Relaxed structures from a DFT study of a free-standing 1.04 nm diameter [111] nanowire of RhSi (P213); 54 atoms per repeat

They can include metastable forms, forms that only their symmetry keeps from distorting, and reference structures, such as a clean host or a free molecule. Many lattices were held, and may come from another functional.

A wire (27 Rh and 27 Si atoms), relaxed in PBEsol:
54
Lattice="8.1159 0 0 0 21.7 0 0 -10.85 18.7928" pbc="T F F"
Rh 3.66 5.677 5.033
Si 1.3 5.761 4.981
Rh 7.744 4.234 5.69
Rh 2.278 7.915 5.733
Rh 4.937 3.271 6.016
Rh 7.639 7.142 5.959
Si 5.816 5.506 6.084
Rh 2.247 3.899 6.473
Rh 4.923 7.686 6.497
Si 3.32 1.699 6.669
Si 0.657 9.181 6.739
Si 6.369 9.482 6.692
Si 0.399 2.453 7.052
Si 3.052 6.241 7.171
Si 5.878 1.646 7.492
Si 3.205 9.17 7.546
Si 0.303 5.352 7.558
Si 4.072 3.742 8.145
Rh 6.535 3.874 8.167
Si 6.764 7.44 8.175
Rh 1.176 7.42 8.337
Rh 2.273 2.194 8.725
Rh 4.862 6.025 8.748
Rh 7.661 9.566 8.762
Rh 7.652 1.427 9.016
Rh 2.17 4.98 9.122
Rh 5.038 8.874 9.075
Rh 4.927 1.981 9.704
Si 0.348 3.476 9.778
Rh 7.586 5.82 9.834
Si 3.061 7.254 9.832
Rh 2.412 9.455 9.753
Si 3.06 0.708 10.408
Si 5.785 4.306 10.387
Si 5.787 7.167 10.746
Si 0.499 8.439 10.663
Si 3.116 3.338 10.772
Si 6.803 1.904 11.288
Rh 3.908 5.562 11.296
Rh 6.459 9.282 11.322
Rh 1.193 1.862 11.35
Si 1.351 5.638 11.358
Si 4.09 9.283 11.406
Rh 7.709 4.091 12.137
Rh 2.29 7.754 12.157
Rh 4.996 3.173 12.319
Rh 7.686 6.996 12.343
Si 3.15 1.788 12.867
Rh 5.032 7.589 12.936
Rh 2.271 4.09 12.985
Si 5.89 5.368 12.978
Si 0.578 2.481 13.619
Si 3.451 6.083 13.647
Si 1.098 6.206 13.863

A wire (27 Rh and 27 Si atoms), relaxed in r2SCAN:
54
Lattice="8.1159 0 0 0 21.7 0 0 -10.85 18.7928" pbc="T F F"
Rh 3.655 5.699 4.995
Si 1.298 5.769 4.965
Rh 7.749 4.248 5.679
Rh 2.277 7.933 5.724
Rh 7.636 7.153 5.942
Rh 4.949 3.253 6.004
Si 5.811 5.511 6.029
Rh 2.254 3.909 6.469
Rh 4.928 7.693 6.499
Si 6.424 9.453 6.613
Si 3.322 1.697 6.661
Si 0.676 9.202 6.741
Si 0.404 2.462 7.045
Si 3.048 6.235 7.157
Si 5.868 1.636 7.489
Si 0.297 5.356 7.56
Si 3.205 9.168 7.555
Si 4.073 3.73 8.139
Rh 6.54 3.858 8.179
Si 6.757 7.448 8.167
Rh 1.18 7.42 8.328
Rh 2.279 2.177 8.715
Rh 4.849 6.016 8.749
Rh 7.658 9.576 8.747
Rh 7.657 1.403 8.99
Rh 2.16 4.969 9.14
Rh 5.04 8.871 9.099
Rh 4.926 1.957 9.707
Si 0.34 3.46 9.786
Rh 7.574 5.83 9.837
Si 3.05 7.248 9.843
Rh 2.412 9.462 9.762
Si 3.052 0.706 10.419
Si 5.782 4.3 10.394
Si 0.491 8.471 10.677
Si 3.112 3.322 10.786
Si 5.787 7.191 10.755
Si 6.799 1.894 11.278
Rh 3.912 5.555 11.309
Rh 1.182 1.84 11.362
Si 1.342 5.631 11.377
Si 4.093 9.29 11.41
Rh 6.459 9.32 11.358
Rh 7.7 4.073 12.14
Rh 2.291 7.769 12.161
Rh 4.993 3.149 12.328
Rh 7.697 7.002 12.355
Si 3.141 1.776 12.879
Rh 2.261 4.092 13.006
Si 5.881 5.367 12.961
Rh 5.032 7.592 12.954
Si 0.579 2.474 13.637
Si 3.461 6.08 13.666
Si 1.13 6.253 13.877
